Relaxed crystal structures

CaNi6Zn6 (Immm), relaxed in r2SCAN:
{"group": "Immm", "cell": {"a": 4.913, "b": 8.214, "c": 8.502}, "sites": [["Ca", "2a", 0, 0, 0], ["Ni", "4h", 0, 0.2636, 0.5], ["Ni", "8k", 0.25, 0.25, 0.25], ["Zn", "4g", 0, 0.3407, 0], ["Zn", "4i", 0, 0, 0.3494], ["Zn", "4j", 0.5, 0, 0.1997]]}
